Relaxed surfaces of TlTe2 (I4/mcm)

Miller indices refer to the conventional cell with roughly a = 7.0 Å, c = 8.7 Å. A slab's termination, or an adsorbate's site, needn't be the most stable one. Unless it was free, the lattice is the bulk crystal's, which may come from another functional.

A (101) slab (12 Te and 6 Tl atoms), relaxed in r2SCAN with the first 6 atoms held:
18
Lattice="6.5841 0 0 2.9224 5.9 0 0 0 29.237" pbc="T T F"
Te 5.493 0.446 12.645
Tl 2.201 1.366 13.257
Te 4.486 3.908 13.87
Te 6.5 2.91 15.367
Tl 8.785 5.452 15.98
Te 2.57 0.471 16.592
Te 5.532 4.564 7.19
Tl 8.847 5.066 7.867
Te 7.151 2.197 8.228
Te 2.524 0.318 9.38
Tl 4.805 2.934 10.58
Te 8.076 4.204 10.984
Te 2.91 2.614 18.253
Tl 6.181 3.883 18.657
Te 5.539 0.6 19.857
Te 3.834 4.621 21.009
Tl 2.138 1.752 21.37
Te 5.453 2.254 22.047

A (114) slab (24 Te and 12 Tl atoms), relaxed in r2SCAN with the first 15 atoms held:
36
Lattice="9.8203 0 0 4.9101 10.7554 0 0 0 25.8646" pbc="T T F"
Te 6.015 10.303 10.654
Te 8.715 10.303 10.654
Te 12.275 9.07 11.205
Tl 4.91 2.683 11.656
Tl 9.82 2.683 11.656
Te 7.365 7.052 12.106
Te 3.805 5.82 12.657
Te 10.925 5.82 12.657
Te 7.365 4.587 13.208
Tl 4.91 8.956 13.658
Tl 9.82 8.956 13.658
Te 2.455 2.569 14.109
Te 6.015 1.336 14.659
Te 8.715 1.336 14.659
Te 2.455 0.103 15.21
Te 7.365 5.543 6.894
Te 2.455 4.766 7.624
Tl 4.944 0.715 7.701
Tl 9.786 0.715 7.701
Te 5.368 4.069 8.165
Te 9.363 4.069 8.165
Te 2.455 2.443 9.105
Tl 4.938 7.128 9.692
Tl 9.792 7.128 9.692
Te 7.365 0.789 9.993
Tl 4.832 4.486 15.522
Tl 9.899 4.486 15.522
Te 12.275 9.242 16.277
Te 5.391 7.384 17.119
Te 9.339 7.384 17.119
Tl 0.229 0.133 17.605
Tl 4.681 0.133 17.605
Te 12.275 6.877 17.673
Te 7.365 5.815 18.315
Te 3.789 3.288 18.353
Te 10.941 3.288 18.353

A (100) slab (20 Te and 10 Tl atoms), relaxed in r2SCAN with the first 12 atoms held:
30
Lattice="6.944 0 0 0 8.773 0 0 0 31.7599" pbc="T T F"
Te 2.517 0 13.189
Te 4.427 4.386 13.189
Tl 0 2.193 14.144
Tl 0 6.58 14.144
Te 4.427 0 15.099
Te 2.517 4.386 15.099
Te 0.955 0 16.661
Te 5.989 4.386 16.661
Tl 3.472 2.193 17.616
Tl 3.472 6.58 17.616
Te 5.989 0 18.571
Te 0.955 4.386 18.571
Te 4.919 0.512 8.035
Te 2.025 3.874 8.035
Tl 0 6.58 7.958
Te 2.287 0.221 8.816
Te 4.657 4.166 8.816
Te 6.175 0.053 10.433
Te 0.769 4.333 10.433
Tl 3.472 6.58 10.86
Tl 3.472 2.193 11.151
Tl 0 2.193 20.609
Tl 0 6.58 20.9
Te 2.703 0.053 21.327
Te 4.24 4.333 21.327
Te 5.759 0.221 22.944
Te 1.185 4.166 22.944
Te 1.447 0.512 23.725
Te 5.497 3.874 23.725
Tl 3.472 6.58 23.802

A (110) slab (32 Te and 16 Tl atoms), relaxed in r2SCAN with the first 24 atoms held:
48
Lattice="6.5841 0 0 -1.4788 13.085 0 0 0 32.9358" pbc="T T F"
Tl 1.461 1.636 12.11
Tl 4.384 4.907 12.11
Tl 0.722 8.178 12.11
Tl 3.644 11.449 12.11
Te 1.091 4.907 13.215
Te 0.352 11.449 13.215
Te 5.76 0.736 14.565
Te 3.746 2.535 14.565
Te 5.021 7.279 14.565
Te 3.007 9.078 14.565
Te 1.091 4.907 15.915
Te 0.352 11.449 15.915
Tl 1.461 1.636 17.02
Tl 4.384 4.907 17.02
Tl 0.722 8.178 17.02
Tl 3.644 11.449 17.02
Te 4.753 1.636 18.125
Te 4.014 8.178 18.125
Te 2.098 4.007 19.475
Te 0.085 5.806 19.475
Te 1.359 10.55 19.475
Te -0.655 12.349 19.475
Te 4.753 1.636 20.826
Te 4.014 8.178 20.826
Tl 1.461 1.642 7.388
Tl 4.361 4.911 7.385
Tl 0.724 8.196 7.395
Tl 3.645 11.453 7.392
Te 4.754 1.636 8.362
Te 4.016 8.183 8.382
Te 2.106 3.996 9.501
Te 0.056 5.826 9.481
Te 1.382 10.543 9.512
Te -0.67 12.373 9.497
Te 4.744 1.639 11.087
Te 4.019 8.183 11.109
Tl 1.618 1.468 21.51
Tl 0.687 8.461 21.797
Tl 3.649 11.388 21.909
Tl 2.558 5.402 22.349
Te 5.757 4.55 22.44
Te 0.063 11.805 23.505
Te 2.618 2.716 24.3
Te 5.823 6.573 24.398
Te 2.295 9.581 24.564
Te 0.015 2.625 24.967
Te 4.647 12.879 24.973
Te 3.198 7.058 25.2
